Relaxed structures: CuSi on amorphous ZrO2

The learned potential PET-MAD made the oxide and the electrode by melting and quenching. DFT then relaxed the atoms toward forces of 0.1 eV/Å.

A periodic stack of oxide and electrode (Cu47O84Si47Zr42), relaxed in r2SCAN:
220
Lattice="10.5 0 0 0 10.5 0 0 0 27.3994" pbc="T T T"
Zr 3.237 2.494 0.145
O 6.476 5.394 0.095
Zr 0.856 5.985 0.329
Zr 9.219 9.344 0.715
Zr 9.855 2.334 0.849
O 7.857 7.657 0.82
Zr 6.604 1.066 1.048
O 0.287 4.212 1.079
O 3.29 0.333 1.231
O 0.102 0.399 1.247
O 0.045 7.738 1.226
O 5.065 2.686 1.252
O 4.801 8.07 1.341
O 7.795 2.818 1.421
O 7.5 9.886 1.806
Zr 6.536 4.424 1.888
O 4.637 5.532 1.912
O 2.418 2.632 2.052
O 1.913 6.006 2.161
Zr 1.731 0.127 2.531
Zr 6.8 7.993 2.454
O 2.389 8.681 2.458
O 10.179 2.533 2.943
O 7.363 5.965 2.882
Zr 3.676 7.095 2.916
O 5.749 0.917 3.039
Zr 1.127 4.084 3.087
Zr 4.204 2.413 3.305
Zr 0.662 7.561 3.26
O 10.28 5.674 3.516
O 8.492 8.109 3.609
O 0.244 9.59 3.574
O 5.785 3.762 3.708
O 5.317 7.721 3.98
O 8.449 0.689 4.137
O 2.754 0.978 4.083
O 3.031 4.086 4.076
O 2.303 7.064 4.501
Zr 8.636 6.227 4.591
O 8.351 4.208 4.804
Zr 6.487 0.635 4.948
Zr 9.372 2.436 4.932
O 0.738 3.445 5.062
Zr 9.339 9.556 5.102
O 4.783 1.989 5.314
O 10.229 7.611 5.33
Zr 6.371 3.999 5.665
O 7.389 9.322 5.698
O 6.906 6.204 5.809
O 4.94 9.915 5.759
O 7.35 2.197 5.887
Zr 3.302 0.502 6.028
Zr 2.598 4.082 6.027
O 1.87 9.637 5.966
Zr 5.708 7.938 6.12
O 9.906 0.752 6.22
O 4.537 4.606 6.344
Zr 1.926 7.734 6.431
O 3.882 7.519 6.712
O 1.51 5.605 6.817
O 2.539 2.276 6.982
Si 9.975 1.145 7.88
Si 0.323 5.392 8.024
Cu 9.531 3.479 8.08
Si 1.602 1.834 8.339
Cu 5.073 4.688 8.253
Cu 8.623 5.955 8.425
Si 10.3 7.815 8.528
Si 7.297 3.93 8.714
Si 6.106 8.65 8.871
Si 2.949 10.458 9.125
Si 5.314 2.603 9.419
Si 6.471 6.228 9.55
Cu 4.059 6.653 9.456
Cu 2.045 8.354 9.455
Cu 9.729 9.979 9.545
Cu 5.2 0.303 9.651
Cu 1.096 3.879 9.671
Cu 8.69 1.823 9.835
Si 3.46 4.218 9.838
Cu 8.212 7.956 9.802
Si 1.752 6.138 10.081
Cu 8.987 4.366 10.345
Cu 2.42 1.98 10.504
Si 7.404 10.181 10.533
Si 4.318 8.793 10.574
Cu 0.17 7.815 10.991
Si 1.299 10.078 11.028
Cu 6.794 3.421 11.145
Si 10.356 2.848 11.457
Si 9.659 0.564 11.737
Si 4.427 2.985 11.738
Cu 3.661 0.315 11.861
Cu 0.238 5.276 11.882
Si 6.41 5.873 11.883
Cu 6.018 1.154 12.002
Cu 6.984 8.237 12.034
Si 8.861 6.781 12.069
Cu 2.221 3.772 12.268
Si 2.464 6.338 12.505
Cu 4.619 7.505 12.575
Cu 1.28 1.292 12.689
Cu 8.341 4.563 12.683
Cu 2.31 8.796 12.724
Cu 4.48 4.985 13.047
Cu 7.851 10.365 13.102
Si 7.823 2.303 13.219
Cu 0.461 7.322 13.476
Cu 10.117 3.154 13.821
Si 5.055 0.026 13.86
Cu 5.568 2.71 13.996
Cu 8.724 8.23 13.971
Cu 2.744 0.293 14.333
Cu 1.348 5.099 14.303
Si 6.313 8.442 14.328
Si 1.987 2.695 14.433
Si 9.414 5.761 14.447
Si 3.513 6.266 14.876
Cu 3.837 8.625 14.865
Si 1.124 9.142 14.872
Cu 7.727 4.139 15.078
Cu 6.854 0.488 15.357
Cu 0.533 0.981 15.405
Si 8.752 1.969 15.449
Si 5.314 4.667 15.352
Si 9.167 10.021 15.397
Si 3.907 2.61 15.722
Cu 7.582 6.832 15.676
Cu 10.202 7.511 15.942
Cu 0.455 3.416 16.124
Cu 4.489 0.369 16.192
Cu 5.325 7.269 16.41
Si 2.263 5.017 16.584
Cu 9.174 5.474 16.949
Cu 6.727 4.913 17.245
Si 3.563 8.891 17.205
Cu 1.141 8.956 17.342
Cu 8.652 0.808 17.574
Si 8.475 3.275 17.565
Cu 4.234 4.172 17.577
Si 9.173 8.986 17.614
Si 6.231 0.881 17.692
Si 0.732 6.249 17.747
Si 1.159 1.675 17.758
Si 3.606 1.791 18.031
Si 7.35 7.064 18.106
Si 0.095 3.915 18.428
Si 6.164 3.051 18.544
Cu 7.005 9.385 18.471
Si 5.157 7.862 18.735
Cu 4.544 10.23 19.031
Si 3.917 5.873 19.121
Si 0.083 10.466 19.118
Si 2.294 9.512 19.34
Si 1.851 7.24 19.526
O 6.328 3.181 20.204
O 4.494 5.261 20.63
O 8.342 5.237 20.89
O 5.232 0.115 20.992
Zr 6.556 6.364 21.036
O 0.916 7.127 21.011
O 3.197 2.071 21.343
Zr 10.324 5.34 21.345
O 7.871 1.28 21.398
O 7.038 8.189 21.36
O 10.101 3.237 21.588
Zr 4.762 3.283 21.605
O 1.809 4.665 21.588
Zr 8.028 3.175 21.768
Zr 0.585 9.231 21.77
Zr 3.133 6.333 22.008
Zr 6.954 10.152 22.022
Zr 3.545 10.46 22.08
O 1.241 0.55 22.2
Zr 1.443 2.656 22.243
O 2.743 8.609 22.209
O 9.124 9.406 22.253
O 6.457 4.522 22.462
O 5.05 6.892 22.528
O 3.851 4.354 23.088
O 5.562 2.23 23.179
O 10.009 5.619 23.225
O 5.261 9.828 23.434
O 8.459 3.131 23.801
O 3.134 0.905 23.862
O 2.741 6.514 23.95
O 0.472 8.545 23.856
O 7.551 0.188 24.107
O 1.355 3.144 24.194
Zr 5.286 7.879 24.29
Zr 9.037 9.227 24.288
O 7.356 7.925 24.418
Zr 5.969 4.056 24.466
O 10.078 0.51 24.861
Zr 5.016 1.035 24.924
Zr 2.807 4.578 24.917
Zr 9.595 4.739 25.011
O 7.58 5.249 25.039
O 4.778 5.572 25.24
Zr 1.848 7.869 25.199
O 3.68 8.806 25.166
Zr 1.562 0.883 25.313
Zr 8.411 1.693 25.279
O 4.129 3.018 25.419
O 1.101 5.724 25.626
O 6.51 2.365 25.667
O 3.472 0.826 26.277
O 9.482 3.121 26.276
O 9.101 8.634 26.255
O 1.596 9.605 26.306
Zr 7.641 6.914 26.362
O 5.619 7.666 26.35
O 9.438 5.944 26.676
O 5.631 0.032 26.941
O 1.326 2.096 26.892
O 2.998 4.595 27.092
O 2.715 7.304 27.102
O 8.452 0.829 27.272
Zr 4.544 6.14 27.336
Zr 3.797 9.386 27.288

A periodic stack of oxide and electrode (Cu47O84Si47Zr42), relaxed in r2SCAN:
220
Lattice="10.5 0 0 0 10.5 0 0 0 27.6124" pbc="T T T"
Zr 2.227 2.894 0.312
Zr 6.82 5.43 0.335
O 6.048 9.454 0.302
Zr 7.283 0.74 0.411
O 3.139 1.038 0.584
Zr 9.489 3.082 0.648
O 0.746 4.304 0.998
O 2.903 6.148 1.269
O 0.192 6.994 1.319
O 0.394 1.812 1.421
Zr 9.163 8.552 1.411
O 8.704 4.894 1.538
O 7.845 2.493 1.644
Zr 2.123 8.196 1.703
O 5.833 0.942 1.968
O 3.474 3.167 1.995
O 5.936 4.82 2.045
O 0.489 9.399 2.1
O 8.531 10.422 2.218
O 3.575 9.562 2.381
Zr 3.943 1.189 2.564
O 8.081 7.537 2.649
Zr 0.143 5.437 2.745
Zr 3.814 5.069 2.81
Zr 0.068 0.652 3.052
Zr 7.503 4.073 3.163
O 2.461 7.487 3.526
O 2.003 1.119 3.557
O 6.152 9.357 3.646
Zr 7.22 0.619 3.737
O 1.847 4.759 3.707
O 4.849 6.59 3.69
O 6.334 2.646 3.9
O 9.075 1.758 3.951
O 9.429 4.392 3.994
Zr 4.319 8.584 4.15
O 10.422 6.803 4.282
Zr 7.36 7.881 4.501
O 4.347 0.77 4.589
O 4.157 4.043 4.665
O 7.233 5.622 4.704
O 8.389 9.616 4.877
O 0.323 10.454 5.196
Zr 1.624 7.225 5.436
Zr 2.279 0.595 5.511
O 2.839 9.121 5.457
O 5.634 7.841 5.65
Zr 5.45 2.339 5.738
O 0.914 2.508 5.735
Zr 2.237 4.074 5.65
O 7.186 1.308 5.79
Zr 9.266 5.563 5.795
Zr 5.25 5.786 5.761
Zr 9.373 2.129 5.928
O 3.211 6.058 5.964
O 0.766 5.355 6.236
O 8.534 7.436 6.226
O 3.358 2.256 6.517
Zr 9.54 9.261 6.548
O 8.826 3.828 6.639
O 5.859 4.023 6.614
O 0.621 8.183 6.829
O 9.466 0.748 7.41
Si 3.423 1.782 8.214
Cu 4.862 4.259 8.369
Si 5.906 6.467 8.525
Si 2.644 10.045 8.643
Cu 5.018 0.138 8.899
Cu 4.17 8.211 8.929
Si 9.614 0.871 9.091
Cu 1.762 7.563 9.063
Si 3.415 5.918 9.15
Cu 6.546 8.696 9.355
Cu 1.372 1.576 9.498
Cu 8.148 6.705 9.453
Si 5.463 2.335 9.61
Cu 2.905 3.547 9.611
Si 10.432 5.986 9.584
Si 8.763 9.081 9.641
Cu 6.886 4.521 9.66
Cu 0.638 9.691 9.808
Cu 7.32 0.656 9.88
Si 0.243 3.576 10.085
Si 8.379 2.868 10.291
Cu 3.47 0.663 10.775
Cu 5.981 6.739 11.001
Si 4.954 9.185 11.041
Cu 3.476 7.313 11.243
Si 1.036 7.538 11.306
Si 3.218 4.98 11.522
Cu 9.188 6.925 11.711
Cu 4.414 2.848 11.786
Cu 1.841 3.025 11.816
Si 7.673 5.002 11.78
Si 9.972 9.205 11.804
Cu 7.412 9.316 11.842
Cu 1.035 0.601 11.864
Cu 0.618 5.226 12.004
Si 7.9 1.425 12.241
Cu 9.895 2.801 12.239
Cu 5.46 0.509 12.561
Si 5.316 5.018 12.707
Si 3.049 1.235 12.989
Cu 7.062 6.947 13.195
Si 2.383 7.907 13.308
Cu 9.643 0.248 13.447
Si 6.22 2.683 13.399
Cu 4.709 7.497 13.368
Si 9.072 5.619 13.708
Cu 8.945 8.325 13.861
Cu 2.9 3.584 14.043
Cu 1.529 9.974 14.013
Cu 0.908 1.955 14.068
Si 6.392 9.183 14.103
Cu 0.395 4.324 14.349
Cu 4.029 9.821 14.348
Cu 8.614 2.257 14.375
Si 2.24 5.875 14.511
Cu 4.646 5.283 14.98
Cu 5.929 0.931 15.167
Si 7.128 5.787 15.293
Si 8.23 10.295 15.286
Si 3.17 1.322 15.39
Cu 6.387 3.414 15.62
Cu 10.362 9.167 15.687
Cu 8.788 4.224 15.845
Cu 9.432 6.75 15.841
Si 4.936 8.234 15.898
Si 1.023 0.673 16.232
Cu 2.502 9.078 16.194
Si 0.128 2.862 16.257
Si 1.127 7.189 16.287
Cu 7.369 8.165 16.276
Si 3.905 3.409 16.38
Cu 3.315 6.629 16.63
Cu 7.986 1.696 16.684
Cu 5.653 6.277 17.093
Cu 4.42 10.286 17.101
Si 5.509 1.889 17.422
Si 8.572 9.954 17.703
Cu 8.039 6.133 17.812
Si 1.963 3.458 17.918
Si 7.52 3.743 17.901
Cu 9.911 4.298 18.103
Si 1.921 5.741 18.347
Si 10.307 6.803 18.253
Si 2.093 10.477 18.261
Si 4.148 6.648 18.913
Si 7.416 1.263 18.977
Si 7.339 8.102 18.97
Si 4.888 8.904 18.957
Si 0.011 9.566 19.066
Cu 5.852 3.089 19.436
Si 6.247 5.523 19.377
Si 2.321 1.909 19.704
Si 9.113 2.826 19.724
Si 0.102 1.114 20.347
O 8.094 8.298 20.502
O 4.555 9.458 20.547
O 0.624 5.716 20.936
Zr 10.097 7.581 21.096
Zr 2.621 6.158 21.17
O 1.632 8.1 21.223
O 5.695 2.802 21.336
O 8.663 3.337 21.296
Zr 6.333 8.86 21.548
O 10.153 0.765 21.905
O 3.022 4.395 22.026
Zr 3.874 2.618 22.094
O 8.974 6.082 22.119
Zr 3.005 9.336 22.111
Zr 10.264 4.457 22.228
O 3.739 7.331 22.422
O 7.243 10.41 22.429
O 2.886 0.868 22.523
Zr 7.188 2.915 22.75
O 6.507 7.296 22.753
O 9.946 8.474 23.002
O 4.897 9.436 23.151
Zr 9.168 10.312 23.377
O 1.169 5.832 23.5
O 0.696 3.16 23.606
O 5.507 2.018 23.743
O 8.816 4.073 23.779
O 6.345 4.443 23.776
O 1.799 9.448 23.757
Zr 7.897 6.007 23.853
O 8.054 1.627 24.12
O 3.289 2.832 24.221
Zr 4.844 7.397 24.173
Zr 6.081 0.16 24.432
Zr 1.961 1.029 24.397
Zr 0.949 7.687 24.577
O 10.433 0.706 24.714
Zr 2.059 4.381 24.664
O 4.119 5.385 24.899
O 7.73 9.519 24.86
O 9.462 6.548 25.021
O 2.994 7.541 25.144
Zr 9.612 2.614 25.151
O 6.617 6.785 25.212
Zr 5.124 3.562 25.29
O 3.373 0.398 25.541
O 5.256 8.98 25.558
O 1.219 2.652 26.051
O 1.528 5.598 26.219
O 5.921 1.035 26.378
O 0.436 8.007 26.435
O 9.47 4.244 26.499
Zr 7.077 8.391 26.477
O 6.491 4 26.663
O 3.563 3.927 26.797
O 8.779 1.773 26.877
Zr 3.432 6.379 26.865
Zr 10.175 6.149 26.965
Zr 4.228 10.087 27.168
O 5.367 6.651 27.435
O 8.484 9.603 27.43
O 8.243 6.98 27.557
O 3.131 8.404 27.566

A periodic stack of oxide and electrode (Cu47O84Si47Zr42), relaxed in r2SCAN:
220
Lattice="10.5 0 0 0 10.5 0 0 0 27.4012" pbc="T T T"
Zr 4.061 3.733 0.101
O 5.831 4.934 0.119
O 9.438 3.078 0.264
Zr 7.551 1.79 0.366
O 1.852 7.856 0.433
O 0.96 0.46 0.784
O 9.839 8.606 0.819
O 2.924 5.225 0.891
O 8.712 0.29 1.106
O 6.248 10.417 1.07
O 8.201 5.495 1.265
O 3.533 10.012 1.278
Zr 6.161 6.425 1.448
O 1.3 3.022 1.642
O 0.311 5.519 1.691
O 4.759 7.835 1.719
O 7.488 8.02 1.949
Zr 2.641 1.313 2.077
O 7.415 2.828 2.146
O 4.041 3.195 2.217
Zr 9.654 3.681 2.31
Zr 2.66 8.273 2.296
Zr 10.168 10.182 2.359
Zr 9.326 6.876 2.477
Zr 2.294 4.534 2.929
Zr 5.581 9.525 2.903
O 1.762 10.163 3.036
O 10.003 1.74 3.102
O 0.405 8.139 3.11
O 5.992 5.698 3.236
O 4.378 0.815 3.254
Zr 5.779 2.346 3.296
O 2.608 6.506 3.357
O 8.812 5.054 3.527
O 6.788 0.571 3.799
O 3.911 8.939 3.886
O 0.534 4.085 4.026
O 2.249 2.002 4.082
O 9.273 9.851 4.151
O 8.915 7.17 4.623
O 6.48 8.636 4.625
O 3.119 4.547 4.896
Zr 6.567 6.578 4.908
Zr 2.85 10.467 4.942
Zr 0.356 2.065 4.967
O 5.676 3.055 5.08
Zr 0.137 8.485 5.227
Zr 9.664 5.2 5.403
Zr 7.708 10.069 5.364
O 0.849 0.191 5.525
Zr 2.935 6.621 5.509
O 2.171 8.553 5.596
O 9.16 3.092 5.674
O 0.715 6.47 5.67
O 4.873 6.658 5.819
O 7.531 5.169 5.989
O 3.751 1.161 6.235
Zr 3.594 3.121 6.29
O 7.343 1.091 6.524
Zr 7.235 3.053 6.547
O 1.437 2.951 6.594
O 9.256 9.162 6.686
O 5.252 3.647 7.451
Cu 7.774 6.005 7.771
Si 1.023 3.119 8.231
Si 9.942 9.227 8.243
Si 9.695 4.718 8.399
Si 2.929 6.323 8.372
Si 10.431 1.019 8.949
Si 1.275 7.858 8.998
Si 5.286 3.894 9.11
Si 6.981 7.694 9.141
Si 7.765 3.44 9.294
Cu 9.382 6.934 9.31
Cu 2.803 3.997 9.352
Cu 4.403 8.074 9.469
Cu 6.363 9.885 9.492
Si 4.142 0.074 9.674
Cu 6.1 1.761 9.832
Si 8.315 0.919 9.986
Cu 6.763 5.526 10.011
Cu 0.889 5.602 9.986
Cu 8.595 9.095 10.214
Cu 4.234 5.704 10.255
Cu 2.283 9.32 10.646
Si 4.051 2.361 10.725
Cu 1.606 1.665 10.842
Cu 9.094 4.774 10.793
Cu 0.142 8.004 11.117
Si 0.045 10.389 11.116
Si 5.692 7.093 11.472
Cu 7.875 2.6 11.602
Si 0.534 3.711 11.684
Si 2.476 5.167 11.748
Cu 8.148 7.112 11.701
Si 4.79 9.244 11.706
Cu 6.058 0.621 12.163
Si 7.133 4.757 12.316
Si 1.876 7.331 12.449
Si 8.637 0.623 12.576
Cu 5.521 2.931 12.61
Cu 2.828 2.812 12.719
Cu 4.7 5.246 12.734
Si 7.215 9.096 12.742
Si 1.79 0.594 13.061
Si 10.129 7.653 13.385
Si 3.126 9.145 13.368
Cu 8.669 5.728 13.77
Cu 6.349 7 13.841
Si 10.323 9.995 13.833
Si 10.227 3.79 13.98
Cu 8.205 2.502 14.128
Cu 2.185 4.842 14.16
Cu 5.332 9.611 14.196
Si 5.971 1.557 14.536
Cu 6.497 4.533 14.593
Cu 4.283 3.412 14.724
Cu 3.606 1.003 14.937
Cu 1.528 2.338 14.895
Si 1.859 7.262 14.941
Si 4.121 6.029 14.953
Cu 7.45 8.899 15.383
Cu 10.068 6.596 15.527
Cu 3.239 9.127 15.755
Cu 8.663 4.3 15.924
Cu 7.724 0.955 16.037
Si 9.892 2.162 16.001
Si 7.535 6.451 15.964
Cu 5.401 7.718 16.117
Si 9.604 10.043 16.056
Cu 0.643 4.366 16.156
Si 1.547 0.391 16.327
Si 2.931 4.379 16.525
Cu 5.424 10.489 16.502
Cu 6.525 3.003 16.624
Cu 5.331 5.138 16.78
Si 4.242 2.433 16.934
Cu 8.889 8.071 17.339
Si 0.894 7.316 17.361
Cu 3.38 6.613 17.465
Cu 9.713 5.729 17.887
Si 4.161 8.835 17.997
Cu 9.392 0.96 18.072
Cu 7.419 4.941 18.064
Si 9.698 3.353 18.221
Cu 0.315 9.469 18.161
Si 7.034 0.799 18.342
Si 2.354 1.521 18.308
Cu 6.485 8.933 18.299
Si 1.581 5.377 18.618
Si 5.547 6.717 18.571
Cu 4.603 0.769 18.713
Si 2.338 9.835 19.176
Si 7.522 2.953 19.292
Si 7.885 7.062 19.314
Si 8.549 9.557 19.396
Si 1.227 3.18 19.477
O 1.802 6.095 20.196
O 4.912 0.985 20.74
O 4.349 4.086 20.706
O 2.519 9.639 20.846
O 7.298 3.186 20.973
Zr 4.679 9.427 21.041
O 10.185 7.9 21.22
Zr 3.541 5.791 21.33
O 4.528 7.434 21.26
O 0.308 1.071 21.503
Zr 5.297 2.703 21.648
O 9.81 4.411 21.552
Zr 0.551 9.664 21.72
Zr 0.45 6.15 21.791
Zr 8.128 8.071 21.968
O 6.43 9.213 22.067
O 6.997 6.066 22.228
Zr 0.501 2.843 22.26
O 1.77 4.572 22.566
Zr 8.165 4.375 22.735
O 2.034 7.147 22.653
O 9.265 9.668 23.028
O 4.099 9.858 23.036
O 4.237 5.287 23.222
O 9.447 6.432 23.212
O 4.125 2.323 23.325
O 6.394 3.582 23.36
O 9.263 2.599 23.489
O 1.529 9.727 23.492
O 6.944 0.834 23.778
O 1.686 2.337 23.941
Zr 5.947 6.187 23.901
Zr 2.869 0.646 24.099
O 7.321 7.953 24.067
Zr 5.856 9.508 24.141
Zr 2.852 4.128 24.312
Zr 8.931 0.631 24.413
O 4.671 7.713 24.39
Zr 2.608 7.915 24.383
O 7.666 5.395 24.757
Zr 5.92 2.335 24.938
O 4.692 0.653 25.137
Zr 9.109 7.21 25.096
O 2.619 6.037 25.312
O 4.5 3.776 25.492
O 0.742 7.697 25.477
O 0.168 0.868 25.73
O 9.233 9.194 25.754
O 2.67 9.717 25.77
O 7.466 3.096 26.047
O 7.719 0.548 26.138
O 9.949 5.602 26.244
O 1.819 3.884 26.258
O 5.916 9.164 26.265
O 7.75 7.133 26.705
Zr 0.648 9.418 26.683
Zr 8.078 4.888 26.772
Zr 1.376 6.007 27.015
Zr 4.636 0.03 27.119
Zr 0.839 2.296 27.073
O 5.51 2.002 27.238
O 2.997 1.834 27.38
Zr 7.787 9.166 27.397

A periodic stack of oxide and electrode (Cu47O84Si47Zr42), relaxed in r2SCAN:
220
Lattice="10.5 0 0 0 10.5 0 0 0 27.2677" pbc="T T T"
Zr 3.644 9.115 0.02
O 6.195 3.554 0.054
Zr 7.839 4.981 0.126
Zr 7.325 8.344 0.051
O 2.33 5.554 0.163
O 8.767 2.784 0.258
O 8.135 10.202 0.268
Zr 6.999 1.583 0.362
Zr 4.375 5.474 0.514
O 0.021 0.966 1.012
O 8.557 6.935 1.104
O 3.923 7.472 1.243
O 0.719 3.412 1.293
O 0.14 8.753 1.353
O 2.765 10.275 1.368
O 5.42 1.08 1.608
O 3.627 3.756 1.641
O 6.215 8.67 1.852
O 0.556 6.275 1.967
O 8.204 4.36 2.082
O 5.721 5.748 2.075
O 7.802 1.493 2.326
Zr 9.478 2.677 2.306
Zr 1.809 4.72 2.432
Zr 1.104 10.386 2.481
Zr 4.088 2.06 2.772
Zr 9.703 7.525 2.969
Zr 6.835 10.269 3.009
Zr 4.831 7.45 3.107
O 8.644 9.3 3.24
O 3.246 6.003 3.413
Zr 6.884 4.873 3.501
O 2.401 1.167 3.555
O 10.299 1.212 3.599
O 0.09 3.897 3.681
O 5.382 3.366 3.869
O 8.215 6.407 4.018
O 0.619 9.028 4.033
O 2.64 3.616 4.141
O 5.222 0.757 4.179
O 3.512 8.549 4.433
O 6.115 8.706 4.354
O 5.603 6.127 4.708
O 0.272 6.535 4.668
O 7.924 3.6 4.761
O 7.661 0.643 4.931
Zr 1.079 2.35 4.915
Zr 9.449 10.19 5.079
Zr 3.909 4.858 5.158
Zr 6.426 2.204 5.362
Zr 9.552 5.015 5.416
Zr 1.858 7.69 5.361
Zr 4.78 9.7 5.686
Zr 7.161 7.416 5.835
O 8.723 8.587 5.994
O 0.252 0.79 6.075
O 2.897 6.189 6.125
O 0.019 3.534 6.218
O 5.334 3.846 6.443
O 8.073 5.779 6.582
O 5.223 0.995 6.737
O 5.765 8.44 6.882
Si 2.378 2.632 7.463
Cu 10.252 2.028 7.623
Cu 2.826 9.567 7.709
Si 4.01 1.056 7.921
Si 7.761 2.214 7.9
Si 5.88 3.745 8.035
Si 1.014 8.208 8.03
Si 0.456 5.904 8.256
Cu 8.587 5.472 8.556
Si 7.872 0.033 8.86
Si 2.303 4.5 8.873
Cu 5.451 8.104 8.991
Cu 6.204 5.706 9.202
Si 9.552 8.862 9.188
Si 9.231 3.191 9.459
Si 3.99 6.167 9.478
Cu 1.07 2.579 9.575
Cu 10.027 0.705 9.742
Si 4.297 10.025 9.736
Cu 2.774 8.249 9.789
Si 7.634 7.466 9.875
Cu 4.518 3.841 10.091
Cu 7.398 1.902 10.29
Cu 2.107 0.247 10.388
Cu 0.041 4.914 10.401
Si 0.672 7.31 10.434
Cu 6.489 10.012 10.683
Cu 7.902 4.958 10.897
Cu 4.821 1.48 10.955
Si 2.704 2.618 11.128
Cu 10.429 9.386 11.347
Si 8.618 0.473 11.728
Si 6.231 3.346 11.737
Cu 5.297 5.622 11.693
Si 3.271 6.895 11.716
Cu 0.551 1.35 11.951
Cu 8.814 2.893 12.082
Cu 3.29 9.2 12.073
Si 7.776 7.15 12.22
Cu 1.202 5.977 12.321
Cu 3.159 4.534 12.469
Si 0.923 3.591 12.607
Cu 9.488 5.307 12.847
Si 5.289 10.236 12.762
Cu 2.999 0.999 12.927
Cu 7.536 9.363 13.022
Cu 5.379 7.731 13.113
Cu 10.005 7.812 13.157
Cu 7.097 5.12 13.283
Si 1.199 9.799 13.282
Si 5.057 2.123 13.432
Cu 2.259 7.661 13.73
Si 4.919 4.63 14.041
Cu 8.828 1.181 14.108
Cu 0.993 1.56 14.398
Si 8.64 3.621 14.392
Cu 3.554 9.595 14.543
Cu 6.439 0.657 14.583
Cu 3.042 3.108 14.584
Si 0.601 6.284 14.659
Cu 7.191 7.224 14.948
Si 0.418 3.877 15.139
Si 10.302 10.071 15.272
Si 4.846 7.627 15.443
Si 7.96 9.469 15.381
Cu 6.797 4.665 15.687
Cu 9.561 7.722 15.651
Cu 5.169 2.708 15.822
Si 2.57 7.035 15.942
Si 3.081 1.157 15.953
Si 7.531 2.237 16.02
Cu 4.139 5.277 16.216
Cu 9.977 1.914 16.36
Si 4.587 9.773 16.655
Cu 0.005 5.662 16.913
Cu 6.751 0.073 17.004
Si 8.291 6.25 16.993
Cu 8.656 3.909 17.328
Cu 6.007 6.447 17.295
Cu 3.374 3.2 17.435
Cu 0.848 3.513 17.573
Si 0.172 9.739 17.569
Si 1.525 1.279 17.774
Si 6.088 3.822 17.898
Si 2.228 5.374 17.857
Si 1.685 7.866 17.913
Si 5.208 1.524 18.01
Si 8.463 9.826 18.427
Cu 7.635 1.843 18.465
Si 3.636 8.937 18.658
Si 4.387 5.308 18.839
Si 7.733 7.627 18.86
Si 3.312 0.69 19.191
Si 5.392 7.52 19.295
O 7.678 1.878 20.565
O 0.568 9.582 20.589
O 0.563 2.497 20.732
O 7.794 5.21 20.787
O 3.146 0.894 20.861
O 5.459 7.41 21.009
O 5.851 10.142 21.047
O 0.275 6.085 21.2
Zr 7.763 10.434 21.176
O 2.944 7.499 21.34
O 5.207 3.799 21.456
Zr 0.886 0.786 21.631
Zr 7.249 3.493 21.564
Zr 0.95 7.951 21.602
O 2.687 4.275 21.676
Zr 7.437 6.833 21.72
Zr 0.607 4.224 21.78
Zr 4.104 5.808 21.805
Zr 4.154 9.393 21.847
O 8.51 8.573 21.952
Zr 3.811 2.519 22.153
O 9.494 0.727 22.373
O 9.086 3.707 22.7
O 2.249 9.506 22.76
O 5.876 5.957 23.022
O 1.911 1.854 23.088
O 4.425 0.747 23.217
O 6.759 2.68 23.405
O 7.301 10.358 23.433
O 0.312 8.228 23.546
O 8.533 6.549 23.557
O 4.833 8.607 23.601
O 3.3 6.343 23.684
O 0.862 4.603 23.764
Zr 8.547 1.611 23.996
O 3.918 3.321 24.003
Zr 8.808 8.71 24.055
Zr 9.383 4.928 24.451
Zr 2.294 8.256 24.537
Zr 5.441 6.876 24.828
Zr 5.624 10.35 24.751
Zr 2.798 1.473 24.912
O 9.391 10.437 25.007
O 9.719 2.839 25.062
Zr 2.466 5.029 25.124
O 6.959 8.348 25.1
Zr 5.76 3.275 25.157
O 7.499 4.557 25.306
O 1.184 6.559 25.334
O 3.328 9.975 25.322
O 7.097 1.443 25.564
O 4.562 4.986 25.739
O 4.683 1.612 25.778
O 2.073 3.193 25.922
O 3.809 7.476 25.88
O 1.105 0.858 25.972
O 9.36 8.112 26.19
O 9.76 5.207 26.545
O 1.501 8.69 26.51
O 5.535 9.618 26.722
Zr 0.308 2.571 26.752
O 6.315 6.479 26.84
Zr 10.252 9.949 26.818
Zr 0.4 6.907 27.24
